Relaxed structures: In0.25Ga0.75As/Al0.1875Ga0.8125As0.125P0.875 on GaAs(001)

Each layer is strained to the substrate's lattice, and an alloy is one quasirandom cell.

Bulk Al0.1875Ga0.8125As0.125P0.875, strained in its (001) plane (3 Al, 2 As, 13 Ga and 14 P atoms), relaxed in r2SCAN+rVV10:
32
Lattice="7.9917 0 0 0 7.9917 0 0 0 10.5922" pbc="T T T"
Ga 3.951 0.001 0.631
Al 0.045 7.986 0.614
Ga 0.003 4.003 0.651
Ga 3.992 3.995 0.661
P 1.991 4.001 1.973
P 6.001 4.002 1.97
P 1.989 7.985 1.976
As 6.002 7.985 1.97
Ga 1.956 2.004 3.279
Ga 6.036 2.045 3.31
Ga 5.995 5.948 3.34
Ga 1.995 5.987 3.31
P 0.005 5.986 4.648
P 3.99 5.986 4.644
P 0.006 2.006 4.65
As 3.99 2.003 4.65
Ga 0.007 3.999 5.968
Ga 3.99 4.04 5.998
Al 3.997 7.945 5.998
Al -0.001 7.988 5.962
P 1.994 4.004 7.29
P 5.999 4.004 7.292
P 1.991 7.984 7.288
P 6.001 7.984 7.29
Ga 1.999 2.009 8.596
Ga 5.992 2.001 8.607
Ga 1.992 5.984 8.607
Ga 6 5.992 8.618
P 0.007 2.008 9.92
P 3.988 2.005 9.921
P 0.008 5.985 9.923
P 3.988 5.987 9.922

A superlattice of the two layers (4 Al, 28 As, 37 Ga, 7 In and 20 P atoms), relaxed in r2SCAN:
96
Lattice="7.9917 0 0 0 7.9917 0 0 0 33.4779" pbc="T T T"
Ga 7.956 3.998 0.711
Ga 4.046 7.946 0.747
In 7.944 7.99 0.709
Ga 4.025 4.035 0.763
As 1.98 4.003 2.065
As 2.084 7.984 2.133
As 6.003 3.998 2.231
As 5.914 0 2.318
In 2.008 2.017 3.702
Ga 5.976 2.016 3.712
In 1.999 5.975 3.717
Ga 5.988 5.978 3.692
As 4.083 2.008 5.243
As 7.899 1.997 5.223
As 4.104 5.982 5.212
As 7.88 5.993 5.209
Ga 4.044 4.01 6.618
Ga 7.937 4.007 6.623
Ga 4.046 7.975 6.621
Ga 7.939 7.979 6.625
As 2.008 4.08 7.949
As 1.999 7.904 7.969
As 5.991 0.003 8.102
As 5.976 3.994 8.083
In 2.021 2.008 9.497
Ga 5.976 2.011 9.495
Ga 2.02 5.978 9.474
Ga 5.981 5.982 9.486
As 7.982 5.911 10.855
As 4.018 5.997 10.94
As 4.109 1.991 11.035
As 7.884 2.085 10.953
Ga 4.051 4.015 12.394
Ga 7.924 4.023 12.391
Ga 4.062 7.97 12.415
In 7.933 7.967 12.42
As 1.991 4 13.674
As 2.101 -0.001 13.801
As 5.984 4.022 13.923
As 5.9 7.976 14.027
In 2.011 2.043 15.348
Ga 5.971 2.026 15.386
In 2.017 5.952 15.351
Ga 5.966 5.973 15.416
As 4.069 2.031 16.909
As 7.91 2.013 16.87
As 4.063 5.964 16.925
As 7.916 5.984 16.864
Al 0.02 7.986 18.244
Ga 3.98 0.004 18.276
Ga 4.019 3.994 18.349
Ga 7.965 4.006 18.291
P 1.979 4.002 19.598
P 1.987 7.986 19.585
As 6.009 7.984 19.641
P 6.011 4.004 19.658
Ga 1.95 2.003 20.904
Ga 1.991 5.99 20.937
Ga 6.042 2.043 20.971
Ga 5.999 5.95 21.006
P 0.015 2.003 22.293
As 3.981 2.003 22.283
P 0.014 5.988 22.29
P 3.981 5.987 22.281
Ga 0.011 3.999 23.6
Ga 3.985 4.04 23.63
Al 3.992 7.947 23.626
Al 0.004 7.988 23.594
P 1.992 4.003 24.92
P 5.999 4.004 24.917
P 1.99 7.984 24.91
P 6.002 7.984 24.907
Ga 1.997 2.003 26.21
Ga 5.995 1.997 26.222
Ga 1.99 5.988 26.22
Ga 6.003 5.995 26.237
P 0.011 2.004 27.538
P 3.985 1.995 27.521
P 0.012 5.989 27.54
P 3.984 5.995 27.524
Ga 3.946 0 28.833
Ga 0.011 4.003 28.85
Ga 3.989 3.994 28.824
Al 0.051 7.986 28.83
P 5.981 4.003 30.123
P 2.015 4.001 30.159
P 1.995 7.984 30.202
As 5.999 7.983 30.166
Ga 1.976 2.02 31.486
Ga 6.023 2.063 31.468
Ga 5.978 5.928 31.505
Ga 2.019 5.968 31.519
P 7.977 2.101 32.78
P 7.975 5.888 32.78
As 4.02 2.007 32.868
P 4.02 5.979 32.868
